LaYTa2O8 (I-4)

LaYTa2O8 was built from LuTaO4 (I41/a; itself a constructed crystal) by replacing 50% of the Lu by Y in an ordered pattern, then replacing Lu by La.

The geometry is from HSE06 (VASP, 520 eV cutoff) under symmetry constraints. Single-point runs followed with mBJ (VASP). Values from r2SCAN (VASP) and the machine-learned potential MACE-MPA-0 follow a separate relaxation.

Computing times, on virtual CPUs of a shared AMD EPYC server
Method | k-points | One run
HSE06 (VASP) | 3×3×3 | 15 min on 16 CPUs
r2SCAN (VASP) | 7×7×7 | 3.6 min on 8 CPUs
MGGAC (VASP) | 7×7×7 | 9 min on 2 CPUs
mBJ (VASP) | 7×7×7 | 14 min on 2 CPUs
PBE0 (VASP) | 3×3×3 | 12 min on 16 CPUs
HSE06+BSE (VASP) | 6×6×6 | 69 min on 16 CPUs
MACE-MPA-0 | n/a | under 1 s on 1 CPU
One run is the wall time to compute the 12-atom cell from scratch, at fixed geometry with those k-points, plus any analysis of its bands, orbitals and charges, which differs between methods. Semilocal runs correct the energies, forces and stresses of HSE06 (VASP) and PBE0 (VASP) for a coarse k-mesh, and a single run's time leaves them out. The time of a method with +BSE in its name includes its semilocal bands and screening, but not the run whose gap it borrows.

A machine-learned potential finds that this structure, once disturbed, distorts and gains at least 11 meV per atom. The HSE06 k-mesh is coarse, which can put its gap about 0.05 eV off.

data_LaYTa2O8
_symmetry_space_group_name_H-M 'I-4'
_symmetry_Int_Tables_number 82
_cell_length_a 5.301
_cell_length_b 5.301
_cell_length_c 11.267
_cell_angle_alpha 90
_cell_angle_beta 90
_cell_angle_gamma 90
loop_
_atom_site_label
_atom_site_fract_x
_atom_site_fract_y
_atom_site_fract_z
O1 0.1615 0.2477 0.4091
O2 0.2559 0.178 0.1644
Y1 0 0.5 0.25
La1 0 0 0
Ta1 0.5 0 0.25
Ta2 0 0 0.5

La has 8 O at 2.46 to 2.48 Å; Y has 8 O at 2.38 to 2.39 Å; Ta has 4 O at 1.87 Å.

At 0 K, MACE-MPA-0 finds it unstable against strain.

Property | Method and value
Band gap (eV) | HSE06 gives 6.15, r2SCAN gives 4.96, mBJ gives 5.37
Formation energy (eV/atom) | HSE06 gives −3.393, r2SCAN gives −3.554, MACE-MPA-0 gives −3.411
Volume per atom (Å³) | HSE06 gives 13.19, r2SCAN gives 13.24, MACE-MPA-0 gives 13.62
Harmonic-mean electron mass (m_e) | r2SCAN gives 2.937

In HSE06 the gap is indirect; the valence edge is mainly O p.